Relaxed structures from a DFT study of an adlayer of (CH3)3CN on Mo/N-terminated β-Mo2N(001)

They can include metastable forms and reference structures, such as a clean host or a free molecule. Learned potentials proposed many of the starting structures, and made any amorphous part.

A slab (24 C, 54 H, 72 Mo and 42 N atoms), relaxed in rev-vdW-DF2 with the first 72 atoms held:
192
Lattice="12.0037 0 0 -3.0009 9.0027 0 0 0 30" pbc="T T F"
Mo 1.511 1.5 6
Mo 7.512 1.5 6
Mo -1.49 4.501 6
Mo 4.511 4.501 6
Mo 1.51 7.502 6
Mo 7.512 7.502 6
N 0.01 0 6.094
N 6.012 0 6.094
N 3.011 3.001 6.094
N 9.013 3.001 6.094
N 0.01 6.002 6.094
N 6.012 6.002 6.094
Mo 4.511 1.5 6.189
Mo 10.513 1.5 6.189
Mo 1.511 4.501 6.189
Mo 7.512 4.501 6.189
Mo -1.49 7.502 6.189
Mo 4.511 7.502 6.189
Mo 3.011 0 7.997
Mo 9.013 0 7.997
Mo 0.01 3.001 7.997
Mo 6.012 3.001 7.997
Mo 3.011 6.002 7.997
Mo 9.013 6.002 7.997
N 1.511 1.5 8.091
N 7.512 1.5 8.091
N -1.49 4.501 8.091
N 4.511 4.501 8.091
N 1.51 7.502 8.091
N 7.512 7.502 8.091
Mo 0.01 0 8.185
Mo 6.012 0 8.185
Mo 3.011 3.001 8.185
Mo 9.013 3.001 8.185
Mo 0.01 6.002 8.185
Mo 6.012 6.002 8.185
Mo 4.511 1.5 9.993
Mo 10.513 1.5 9.993
Mo 1.511 4.501 9.993
Mo 7.512 4.501 9.993
Mo -1.49 7.502 9.993
Mo 4.511 7.502 9.993
N 3.011 0 10.088
N 9.013 0 10.088
N 0.01 3.001 10.088
N 6.012 3.001 10.088
N 3.011 6.002 10.088
N 9.013 6.002 10.088
Mo 1.511 1.5 10.182
Mo 7.512 1.5 10.182
Mo -1.49 4.501 10.182
Mo 4.511 4.501 10.182
Mo 1.51 7.502 10.182
Mo 7.512 7.502 10.182
Mo 0.01 0 11.99
Mo 6.012 0 11.99
Mo 3.011 3.001 11.99
Mo 9.013 3.001 11.99
Mo 0.01 6.002 11.99
Mo 6.012 6.002 11.99
N 4.511 1.5 12.084
N 10.513 1.5 12.084
N 1.511 4.501 12.084
N 7.512 4.501 12.084
N -1.49 7.502 12.084
N 4.511 7.502 12.084
Mo 3.011 0 12.178
Mo 9.013 0 12.178
Mo 0.01 3.001 12.178
Mo 6.012 3.001 12.178
Mo 3.011 6.002 12.178
Mo 9.013 6.002 12.178
Mo 7.514 1.512 13.939
Mo -1.478 4.507 13.934
Mo 1.504 7.527 13.94
Mo 7.504 7.497 13.928
Mo 1.521 1.493 13.988
Mo 4.488 4.474 13.963
N 6.011 0.011 14.116
N 9.019 3.005 14.084
N 0.013 6.007 14.068
N 5.994 5.999 14.056
N -2.995 8.999 14.094
Mo 4.478 1.476 14.222
Mo 10.533 1.49 14.213
N 3.005 2.988 14.162
Mo 1.511 4.459 14.201
Mo 7.497 4.488 14.203
Mo -1.508 7.507 14.218
Mo 4.483 7.496 14.201
Mo 2.984 5.99 15.839
Mo 6.011 8.98 15.84
Mo 3.056 0.027 15.892
Mo 0.065 3.01 15.88
Mo 6.011 2.984 15.851
Mo 8.98 5.977 15.853
N 7.562 1.536 16.004
N 4.424 4.419 16.04
N -1.446 4.537 15.988
N 7.467 7.461 15.976
N 1.546 7.563 15.996
N 1.513 1.471 16.085
Mo 0.047 5.989 16.238
Mo 5.915 5.95 16.215
Mo 9.191 2.929 16.265
Mo 8.946 8.974 16.313
Mo 3.142 8.987 16.362
Mo 3.025 2.898 16.568
H 7.208 3.602 17.334
H 8.928 4.96 17.741
H 3 6.84 17.658
H 5.839 8.118 17.726
H 0.056 3.859 17.861
H 2.59 4.994 17.942
H 0.032 1.98 18.014
N 9.632 2.928 18.001
N 6.083 5.751 17.994
N 0.397 6.06 17.973
H 8.165 6.654 17.962
H 9.014 0.965 18.057
N 3.579 8.881 18.088
N 8.872 8.918 18.091
C 2.685 6.013 18.343
H -1.808 6.844 18.263
N 3.028 2.928 18.368
C 6.846 3.578 18.394
C 8.359 5.662 18.395
C -0.08 2.958 18.504
H 5.804 3.264 18.499
H -0.76 8.18 18.524
H 1.173 8.541 18.507
C 5.862 8.961 18.464
C 7.028 5.032 18.824
H 7.526 2.883 18.878
H 3.516 6.002 19.021
C 1.361 6.406 18.988
C -1.522 7.569 19.013
C 10.533 3.057 19.132
H 6.731 8.709 19.062
H 5.071 1.635 19.188
H 0.752 3.056 19.199
H 9.012 5.828 19.232
C 4.528 8.818 19.204
H 4.806 4.586 19.321
H -1.225 5.214 19.327
H 1.764 1.129 19.445
H 5.028 6.697 19.384
C 1.331 7.879 19.364
C -2.633 8.507 19.392
C 3.433 2.951 19.811
H 2.284 8.155 19.81
H 10.313 1.019 19.921
C 10.482 4.361 19.93
H -1.102 7.073 19.894
H 3.73 0.86 20.029
C 4.345 1.753 19.997
H 7.585 7.317 19.975
C 4.676 7.512 20.016
C 1.081 0.615 20.127
H 7.083 1.84 20.063
H 0.563 8.054 20.12
C 10.213 2.046 20.235
C 4.212 4.216 20.154
H 1.215 4.627 20.242
C 1.2 5.705 20.339
C 7.242 0.805 20.352
H 9.505 4.495 20.401
C 6.954 5.065 20.397
C 8.39 7.896 20.42
H 3.555 5.013 20.492
H 0.395 1.326 20.576
H 9.186 2.231 20.56
H 3.774 7.24 20.578
H -0.801 4.25 20.748
H 1.372 2.959 20.822
H 6.784 4.055 20.788
H 7.899 5.406 20.824
H 6.17 5.713 20.794
H 0.271 6.013 20.832
H 5.459 7.715 20.763
H 1.659 0.156 20.944
H 6.347 0.464 20.884
H 4.86 1.842 20.964
C 2.432 2.854 21.037
H 4.849 3.967 21.007
H 2.021 6.016 21.001
H 8.066 0.754 21.072
H 10.854 2.224 21.109
H 8.967 7.23 21.081
H 7.944 8.662 21.068
H 2.562 1.899 21.554
H 2.686 3.64 21.759

A slab (24 C, 54 H, 72 Mo and 42 N atoms), relaxed in rev-vdW-DF2 with the first 72 atoms held:
192
Lattice="12.0037 0 0 -3.0009 9.0027 0 0 0 30" pbc="T T F"
Mo 1.511 1.5 6
Mo 7.512 1.5 6
Mo -1.49 4.501 6
Mo 4.511 4.501 6
Mo 1.51 7.502 6
Mo 7.512 7.502 6
N 0.01 0 6.094
N 6.012 0 6.094
N 3.011 3.001 6.094
N 9.013 3.001 6.094
N 0.01 6.002 6.094
N 6.012 6.002 6.094
Mo 4.511 1.5 6.189
Mo 10.513 1.5 6.189
Mo 1.511 4.501 6.189
Mo 7.512 4.501 6.189
Mo -1.49 7.502 6.189
Mo 4.511 7.502 6.189
Mo 3.011 0 7.997
Mo 9.013 0 7.997
Mo 0.01 3.001 7.997
Mo 6.012 3.001 7.997
Mo 3.011 6.002 7.997
Mo 9.013 6.002 7.997
N 1.511 1.5 8.091
N 7.512 1.5 8.091
N -1.49 4.501 8.091
N 4.511 4.501 8.091
N 1.51 7.502 8.091
N 7.512 7.502 8.091
Mo 0.01 0 8.185
Mo 6.012 0 8.185
Mo 3.011 3.001 8.185
Mo 9.013 3.001 8.185
Mo 0.01 6.002 8.185
Mo 6.012 6.002 8.185
Mo 4.511 1.5 9.993
Mo 10.513 1.5 9.993
Mo 1.511 4.501 9.993
Mo 7.512 4.501 9.993
Mo -1.49 7.502 9.993
Mo 4.511 7.502 9.993
N 3.011 0 10.088
N 9.013 0 10.088
N 0.01 3.001 10.088
N 6.012 3.001 10.088
N 3.011 6.002 10.088
N 9.013 6.002 10.088
Mo 1.511 1.5 10.182
Mo 7.512 1.5 10.182
Mo -1.49 4.501 10.182
Mo 4.511 4.501 10.182
Mo 1.51 7.502 10.182
Mo 7.512 7.502 10.182
Mo 0.01 0 11.99
Mo 6.012 0 11.99
Mo 3.011 3.001 11.99
Mo 9.013 3.001 11.99
Mo 0.01 6.002 11.99
Mo 6.012 6.002 11.99
N 4.511 1.5 12.084
N 10.513 1.5 12.084
N 1.511 4.501 12.084
N 7.512 4.501 12.084
N -1.49 7.502 12.084
N 4.511 7.502 12.084
Mo 3.011 0 12.178
Mo 9.013 0 12.178
Mo 0.01 3.001 12.178
Mo 6.012 3.001 12.178
Mo 3.011 6.002 12.178
Mo 9.013 6.002 12.178
Mo 7.514 1.511 13.938
Mo -1.478 4.507 13.933
Mo 1.504 7.527 13.939
Mo 7.504 7.496 13.929
Mo 1.52 1.492 13.988
Mo 4.487 4.474 13.962
N 6.01 0.011 14.116
N 9.019 3.005 14.083
N 0.013 6.007 14.069
N 5.993 5.999 14.056
N -2.995 8.999 14.094
Mo 4.476 1.474 14.223
Mo 10.531 1.488 14.213
N 3.005 2.988 14.162
Mo 1.509 4.457 14.202
Mo 7.495 4.486 14.202
Mo -1.51 7.505 14.218
Mo 4.482 7.494 14.201
Mo 2.985 5.99 15.839
Mo 6.011 8.98 15.839
Mo 3.057 0.028 15.893
Mo 0.065 3.009 15.88
Mo 6.013 2.985 15.851
Mo 8.981 5.977 15.853
N 7.56 1.533 16.003
N 4.422 4.417 16.039
N -1.448 4.534 15.988
N 7.465 7.459 15.976
N 1.544 7.56 15.997
N 1.51 1.468 16.085
Mo 5.913 5.948 16.215
Mo 0.045 5.986 16.239
Mo 9.188 2.926 16.264
Mo 8.943 8.971 16.314
Mo 3.138 8.983 16.361
Mo 3.02 2.897 16.566
H 7.209 3.599 17.333
H 8.928 4.955 17.74
H 3.007 6.838 17.662
H 5.837 8.117 17.725
H 0.054 3.852 17.861
H 2.586 4.992 17.931
H 0.024 1.974 18.016
N 9.628 2.927 18.001
N 6.082 5.747 17.994
N 0.396 6.056 17.973
H 8.164 6.649 17.959
H 9.008 0.965 18.056
N 3.577 8.877 18.086
N 8.868 8.914 18.092
C 2.687 6.007 18.339
H -1.806 6.843 18.27
N 3.022 2.928 18.366
C 6.844 3.573 18.392
C 8.359 5.657 18.393
C -0.086 2.952 18.506
H 5.801 3.26 18.493
H -0.764 8.183 18.537
H 1.17 8.533 18.507
C 5.859 8.96 18.463
C 7.028 5.027 18.823
H 7.522 2.876 18.876
H 3.517 5.984 19.019
C 1.364 6.4 18.987
C -1.526 7.569 19.021
C 10.527 3.058 19.133
H 6.729 8.712 19.06
H 5.062 1.628 19.18
H 0.746 3.049 19.201
H 9.011 5.824 19.23
C 4.525 8.814 19.202
H 4.809 4.575 19.324
H -1.219 5.214 19.323
H 5.027 6.693 19.38
C 1.332 7.872 19.364
C -2.643 8.504 19.395
H 1.749 1.129 19.455
C 3.428 2.946 19.808
H 2.286 8.151 19.806
H 10.292 1.023 19.93
C 10.486 4.363 19.928
H -1.108 7.074 19.905
H 3.709 0.853 20.003
C 4.331 1.741 19.987
H 7.577 7.308 19.967
C 4.675 7.507 20.013
C 1.065 0.613 20.135
H 7.072 1.834 20.062
H 0.567 8.045 20.123
C 10.198 2.052 20.238
C 4.215 4.205 20.156
H 1.22 4.62 20.237
C 1.205 5.697 20.337
C 7.236 0.8 20.351
H 9.511 4.504 20.403
C 6.953 5.059 20.396
C 8.377 7.891 20.417
H 3.563 5.005 20.499
H 0.376 1.322 20.581
H 9.172 2.245 20.56
H 3.773 7.234 20.573
H -0.795 4.249 20.742
H 1.367 2.951 20.82
H 6.785 4.049 20.786
H 7.899 5.4 20.822
H 6.17 5.707 20.793
H 0.277 6.004 20.832
H 5.457 7.71 20.759
H 6.343 0.455 20.885
H 1.642 0.155 20.953
H 4.84 1.815 20.958
C 2.427 2.849 21.035
H 4.852 3.948 21.007
H 2.027 6.008 20.998
H 8.062 0.752 21.07
H 10.839 2.229 21.114
H 8.952 7.229 21.083
H 7.923 8.656 21.06
H 2.56 1.894 21.552
H 2.679 3.636 21.756

A slab (24 C, 54 H, 72 Mo and 42 N atoms), relaxed in rev-vdW-DF2 with the first 72 atoms held:
192
Lattice="12.0037 0 0 -3.0009 9.0027 0 0 0 30" pbc="T T F"
Mo 1.511 1.5 6
Mo 7.512 1.5 6
Mo -1.49 4.501 6
Mo 4.511 4.501 6
Mo 1.51 7.502 6
Mo 7.512 7.502 6
N 0.01 0 6.094
N 6.012 0 6.094
N 3.011 3.001 6.094
N 9.013 3.001 6.094
N 0.01 6.002 6.094
N 6.012 6.002 6.094
Mo 4.511 1.5 6.189
Mo 10.513 1.5 6.189
Mo 1.511 4.501 6.189
Mo 7.512 4.501 6.189
Mo -1.49 7.502 6.189
Mo 4.511 7.502 6.189
Mo 3.011 0 7.997
Mo 9.013 0 7.997
Mo 0.01 3.001 7.997
Mo 6.012 3.001 7.997
Mo 3.011 6.002 7.997
Mo 9.013 6.002 7.997
N 1.511 1.5 8.091
N 7.512 1.5 8.091
N -1.49 4.501 8.091
N 4.511 4.501 8.091
N 1.51 7.502 8.091
N 7.512 7.502 8.091
Mo 0.01 0 8.185
Mo 6.012 0 8.185
Mo 3.011 3.001 8.185
Mo 9.013 3.001 8.185
Mo 0.01 6.002 8.185
Mo 6.012 6.002 8.185
Mo 4.511 1.5 9.993
Mo 10.513 1.5 9.993
Mo 1.511 4.501 9.993
Mo 7.512 4.501 9.993
Mo -1.49 7.502 9.993
Mo 4.511 7.502 9.993
N 3.011 0 10.088
N 9.013 0 10.088
N 0.01 3.001 10.088
N 6.012 3.001 10.088
N 3.011 6.002 10.088
N 9.013 6.002 10.088
Mo 1.511 1.5 10.182
Mo 7.512 1.5 10.182
Mo -1.49 4.501 10.182
Mo 4.511 4.501 10.182
Mo 1.51 7.502 10.182
Mo 7.512 7.502 10.182
Mo 0.01 0 11.99
Mo 6.012 0 11.99
Mo 3.011 3.001 11.99
Mo 9.013 3.001 11.99
Mo 0.01 6.002 11.99
Mo 6.012 6.002 11.99
N 4.511 1.5 12.084
N 10.513 1.5 12.084
N 1.511 4.501 12.084
N 7.512 4.501 12.084
N -1.49 7.502 12.084
N 4.511 7.502 12.084
Mo 3.011 0 12.178
Mo 9.013 0 12.178
Mo 0.01 3.001 12.178
Mo 6.012 3.001 12.178
Mo 3.011 6.002 12.178
Mo 9.013 6.002 12.178
Mo -1.492 4.514 13.944
Mo 1.506 7.52 13.925
Mo 1.516 1.496 13.978
Mo 7.512 1.519 13.955
Mo 4.498 4.468 13.955
Mo 7.504 7.487 13.95
N 0.001 0 14.082
N 6.015 0.005 14.084
N 9.018 3.004 14.109
N 0.011 6.007 14.064
N 6.002 5.989 14.072
Mo 4.479 1.491 14.217
Mo 10.498 1.478 14.22
N 3.004 2.99 14.158
Mo 1.511 4.455 14.204
Mo 7.502 4.478 14.216
Mo -1.527 7.49 14.221
Mo 4.487 7.471 14.2
Mo 3.012 5.995 15.831
Mo 6.014 8.98 15.849
Mo 3.053 0.036 15.871
Mo 0.05 3.013 15.873
Mo 5.995 2.968 15.877
Mo 8.993 5.996 15.867
N 7.54 1.542 16.03
N 4.428 4.409 16.035
N -1.471 4.535 16.007
N 7.452 7.444 16.01
N 1.531 7.547 15.976
N 1.512 1.479 16.07
Mo 0.095 5.944 16.226
Mo 9.15 2.934 16.328
Mo 5.94 5.868 16.254
Mo 3.097 8.971 16.285
Mo 8.934 8.982 16.284
Mo 3.013 2.923 16.559
H 3.006 6.879 17.6
H 9.141 0.572 17.835
H -0.062 3.963 17.794
N 0.538 5.966 17.939
H 0.089 2.09 17.976
N 9.622 2.885 18.044
H 8.562 5.442 18.014
N 6.041 5.757 18.026
H 5.779 7.73 17.994
N 3.516 8.882 18.003
H 2.907 5.059 18.121
H -1.921 6.717 18.128
H -0.684 7.905 18.109
N 8.946 8.935 18.067
N 3.026 2.979 18.359
C -0.085 3.072 18.449
C 2.824 6.115 18.394
H 8.05 7.147 18.395
H 1.118 8.514 18.43
H 7.265 2.054 18.464
C 5.817 8.709 18.478
H 2.259 0.932 18.715
C 8.159 6.139 18.794
C -1.427 7.445 18.764
H 7.894 3.772 18.942
C 1.44 6.4 18.975
H 3.654 6.377 19.047
C 7.466 0.061 19.088
H 5.109 1.801 19.061
H 0.764 3.265 19.106
H 6.16 3.551 19.121
C 10.561 3.025 19.15
C 6.831 5.587 19.219
H 6.631 8.68 19.203
H 4.703 4.671 19.264
C 1.306 7.881 19.302
C -2.31 8.558 19.25
C 7.479 1.53 19.39
H -1.483 5.172 19.379
C 7.015 4.112 19.485
C 1.623 0.678 19.568
H 8.863 6.117 19.617
H -0.934 6.927 19.585
H 10.685 0.932 19.725
H 8.458 1.84 19.729
H 2.238 8.213 19.733
C 3.45 2.978 19.803
H 1.051 1.544 19.855
C 4.458 1.848 19.937
H 3.957 0.895 20.02
C 10.35 4.285 19.982
C 4.167 4.283 20.124
H 0.529 8.034 20.052
H 6.76 1.785 20.159
C 10.593 1.903 20.196
H 1.301 4.646 20.278
C 1.229 5.725 20.336
H 2.23 0.368 20.422
H 9.35 4.295 20.426
H 3.474 5.044 20.477
C 6.411 6.264 20.536
H 4.101 7.333 20.501
H 6.324 7.341 20.452
H 7.947 8.009 20.548
C 4.214 8.418 20.476
H 7.144 3.894 20.555
C 9.004 8.24 20.614
H 0.247 5.99 20.744
H -0.529 2.074 20.828
H -0.931 4.277 20.808
H 9.734 1.922 20.88
H 5.044 1.994 20.857
H 1.422 2.986 20.896
H 4.858 4.07 20.948
H 5.474 5.885 20.938
H 1.978 6.102 21.049
H 3.339 8.876 20.955
C 2.489 2.834 21.062
H 9.503 7.375 21.079
H 5.073 8.686 21.11
H 0.11 0.077 21.312
H 7.195 6.043 21.276
H 2.605 1.856 21.539
H 2.796 3.584 21.804

A slab (24 C, 54 H, 72 Mo and 42 N atoms), relaxed in rev-vdW-DF2 with the first 72 atoms held:
192
Lattice="12.0037 0 0 -3.0009 9.0027 0 0 0 30" pbc="T T F"
Mo 1.511 1.5 6
Mo 7.512 1.5 6
Mo -1.49 4.501 6
Mo 4.511 4.501 6
Mo 1.51 7.502 6
Mo 7.512 7.502 6
N 0.01 0 6.094
N 6.012 0 6.094
N 3.011 3.001 6.094
N 9.013 3.001 6.094
N 0.01 6.002 6.094
N 6.012 6.002 6.094
Mo 4.511 1.5 6.189
Mo 10.513 1.5 6.189
Mo 1.511 4.501 6.189
Mo 7.512 4.501 6.189
Mo -1.49 7.502 6.189
Mo 4.511 7.502 6.189
Mo 3.011 0 7.997
Mo 9.013 0 7.997
Mo 0.01 3.001 7.997
Mo 6.012 3.001 7.997
Mo 3.011 6.002 7.997
Mo 9.013 6.002 7.997
N 1.511 1.5 8.091
N 7.512 1.5 8.091
N -1.49 4.501 8.091
N 4.511 4.501 8.091
N 1.51 7.502 8.091
N 7.512 7.502 8.091
Mo 0.01 0 8.185
Mo 6.012 0 8.185
Mo 3.011 3.001 8.185
Mo 9.013 3.001 8.185
Mo 0.01 6.002 8.185
Mo 6.012 6.002 8.185
Mo 4.511 1.5 9.993
Mo 10.513 1.5 9.993
Mo 1.511 4.501 9.993
Mo 7.512 4.501 9.993
Mo -1.49 7.502 9.993
Mo 4.511 7.502 9.993
N 3.011 0 10.088
N 9.013 0 10.088
N 0.01 3.001 10.088
N 6.012 3.001 10.088
N 3.011 6.002 10.088
N 9.013 6.002 10.088
Mo 1.511 1.5 10.182
Mo 7.512 1.5 10.182
Mo -1.49 4.501 10.182
Mo 4.511 4.501 10.182
Mo 1.51 7.502 10.182
Mo 7.512 7.502 10.182
Mo 0.01 0 11.99
Mo 6.012 0 11.99
Mo 3.011 3.001 11.99
Mo 9.013 3.001 11.99
Mo 0.01 6.002 11.99
Mo 6.012 6.002 11.99
N 4.511 1.5 12.084
N 10.513 1.5 12.084
N 1.511 4.501 12.084
N 7.512 4.501 12.084
N -1.49 7.502 12.084
N 4.511 7.502 12.084
Mo 3.011 0 12.178
Mo 9.013 0 12.178
Mo 0.01 3.001 12.178
Mo 6.012 3.001 12.178
Mo 3.011 6.002 12.178
Mo 9.013 6.002 12.178
Mo 4.517 4.494 13.912
Mo 1.481 1.498 13.982
Mo 7.51 1.502 14.025
Mo -1.476 4.506 13.997
N 6.019 5.995 14.038
Mo 1.525 7.5 13.956
Mo 7.542 7.513 14.002
N 3.017 2.989 14.066
N 9.011 3.01 14.094
N 0.008 5.998 14.087
N 3.008 8.977 14.066
N 0.005 0.012 14.158
Mo 4.516 1.514 14.204
Mo 10.558 1.53 14.211
Mo 1.532 4.504 14.211
Mo 7.574 4.557 14.216
Mo -1.514 7.523 14.192
Mo 4.504 7.515 14.218
Mo 2.943 5.915 15.836
Mo 9.096 0.052 15.871
Mo -0.041 2.986 15.922
Mo 9.005 6.068 15.897
Mo -0.044 8.957 15.861
Mo 5.957 2.89 15.995
N 4.513 4.463 15.985
N 1.6 7.583 16.003
N 1.453 1.468 16.073
N 7.701 1.581 16.054
N -1.425 4.579 16.08
N 7.572 7.574 16.098
Mo 6.042 0.252 16.167
Mo 5.879 6.098 16.163
Mo 3.041 2.913 16.269
Mo 8.973 3.18 16.333
Mo 0.036 6.134 16.295
Mo 11.927 0.188 16.721
N 5.682 1.677 17.611
H 2.131 5.42 17.687
N 5.41 6.463 17.833
H -0.691 8.735 17.775
H 8.769 0.228 17.89
H 9.27 6.304 17.922
H 3.001 7.331 17.922
N 3.001 2.976 18.043
N 8.711 3.602 18.042
H 0.574 4.058 18.043
N 0.09 6.468 18.046
H 1.164 8.955 18.049
H 3.822 8.957 18.01
H 7.495 5.752 18.065
H 4.841 3.876 18.433
H 3.842 5.317 18.372
N 11.809 0.361 18.521
H 6.599 4.02 18.495
C 3.639 7.985 18.514
H 7.034 8.093 18.504
C 0.184 8.748 18.489
C 2.775 5.225 18.582
C 8.455 5.872 18.57
H -1.063 5.217 18.746
C 6.045 8.497 18.691
C 5.017 7.395 18.828
H 0.745 2.495 18.882
H 8.005 1.934 19.032
C 5.826 2.087 19.041
H 10.745 3.508 18.979
C 0.956 3.563 18.954
C 5.725 3.603 19
C 2.436 3.828 19.05
H 2.935 0.582 19.129
C 8.925 4.545 19.137
C 0.069 7.38 19.171
H -2.056 7.664 19.167
H 9.975 1.913 19.298
C 10.42 4.472 19.339
H 2.475 5.972 19.302
H 8.318 6.645 19.326
H 3.09 8.278 19.405
H 9.06 0.129 19.564
C 7.164 1.706 19.684
H 3.809 1.826 19.835
H 0.448 3.992 19.817
C -1.275 7.391 19.869
C 11.579 0.589 20.022
H 7.186 0.666 20.011
H 5.646 4.04 20.002
H 1.717 1.177 20.123
C 4.827 1.552 20.077
H 4.894 0.469 20.203
C 10.428 1.604 20.242
C 5.055 6.826 20.266
H 2.072 7.247 20.254
H -1.292 4.567 20.395
H 4.26 6.093 20.43
H -1.495 6.452 20.374
C 1.002 7.122 20.389
C 2.85 3.77 20.55
H 6.014 6.328 20.46
H 7.256 2.295 20.6
H 7.245 4.422 20.629
C 8.332 4.392 20.564
H 7.242 7.888 20.574
H -1.211 8.157 20.636
H 3.904 4.011 20.704
C 0.832 1.162 20.756
H 10.794 2.491 20.763
H 0.813 6.105 20.764
H 9.639 1.186 20.883
C 8.159 8.369 20.903
H 5.085 2.005 21.048
H 2.642 2.818 21.041
H 4.927 7.639 20.998
H 8.927 7.61 21.041
H 0.649 2.184 21.095
H 8.708 3.494 21.065
H 2.254 4.537 21.067
H 8.718 5.255 21.128
H 0.708 7.818 21.189
H 1.067 0.573 21.655
H 7.955 8.791 21.9

A slab (72 Mo and 36 N atoms), relaxed in rev-vdW-DF2 with the first 72 atoms held:
108
Lattice="12.0037 0 0 -3.0009 9.0027 0 0 0 30" pbc="T T F"
Mo 1.511 1.5 6
Mo 7.512 1.5 6
Mo -1.49 4.501 6
Mo 4.511 4.501 6
Mo 1.51 7.502 6
Mo 7.512 7.502 6
N 0.01 0 6.094
N 6.012 0 6.094
N 3.011 3.001 6.094
N 9.013 3.001 6.094
N 0.01 6.002 6.094
N 6.012 6.002 6.094
Mo 4.511 1.5 6.189
Mo 10.513 1.5 6.189
Mo 1.511 4.501 6.189
Mo 7.512 4.501 6.189
Mo -1.49 7.502 6.189
Mo 4.511 7.502 6.189
Mo 3.011 0 7.997
Mo 9.013 0 7.997
Mo 0.01 3.001 7.997
Mo 6.012 3.001 7.997
Mo 3.011 6.002 7.997
Mo 9.013 6.002 7.997
N 1.511 1.5 8.091
N 7.512 1.5 8.091
N -1.49 4.501 8.091
N 4.511 4.501 8.091
N 1.51 7.502 8.091
N 7.512 7.502 8.091
Mo 0.01 0 8.185
Mo 6.012 0 8.185
Mo 3.011 3.001 8.185
Mo 9.013 3.001 8.185
Mo 0.01 6.002 8.185
Mo 6.012 6.002 8.185
Mo 4.511 1.5 9.993
Mo 10.513 1.5 9.993
Mo 1.511 4.501 9.993
Mo 7.512 4.501 9.993
Mo -1.49 7.502 9.993
Mo 4.511 7.502 9.993
N 3.011 0 10.088
N 9.013 0 10.088
N 0.01 3.001 10.088
N 6.012 3.001 10.088
N 3.011 6.002 10.088
N 9.013 6.002 10.088
Mo 1.511 1.5 10.182
Mo 7.512 1.5 10.182
Mo -1.49 4.501 10.182
Mo 4.511 4.501 10.182
Mo 1.51 7.502 10.182
Mo 7.512 7.502 10.182
Mo 0.01 0 11.99
Mo 6.012 0 11.99
Mo 3.011 3.001 11.99
Mo 9.013 3.001 11.99
Mo 0.01 6.002 11.99
Mo 6.012 6.002 11.99
N 4.511 1.5 12.084
N 10.513 1.5 12.084
N 1.511 4.501 12.084
N 7.512 4.501 12.084
N -1.49 7.502 12.084
N 4.511 7.502 12.084
Mo 3.011 0 12.179
Mo 9.013 0 12.179
Mo 0.01 3.001 12.179
Mo 6.012 3.001 12.179
Mo 3.011 6.002 12.179
Mo 9.013 6.002 12.179
N 0.01 0.001 14.062
N 6.012 0 14.062
N 3.011 3.002 14.062
N 9.013 3.001 14.062
N 0.01 6.002 14.062
N 6.012 6.002 14.062
Mo 1.511 1.5 14.162
Mo 7.512 1.502 14.162
Mo -1.491 4.502 14.162
Mo 4.511 4.502 14.161
Mo 1.511 7.502 14.161
Mo 7.513 7.502 14.162
Mo 4.512 1.501 14.266
Mo 10.514 1.501 14.265
Mo 1.511 4.503 14.266
Mo 7.512 4.502 14.265
Mo -1.49 7.503 14.265
Mo 4.511 7.502 14.266
Mo 3.01 0.002 15.982
Mo 9.013 0 15.982
Mo 0.01 3.002 15.982
Mo 6.013 3 15.982
Mo 3.011 6.002 15.981
Mo 9.013 6.002 15.982
Mo 0.009 0 16.06
Mo 6.012 0.001 16.06
Mo 3.011 3.001 16.06
Mo 9.013 3.002 16.06
Mo 0.01 6.002 16.06
Mo 6.011 6.003 16.06
N 1.51 1.501 16.327
N 7.513 1.501 16.327
N -1.49 4.502 16.326
N 4.512 4.501 16.325
N 1.51 7.503 16.325
N 7.512 7.503 16.327
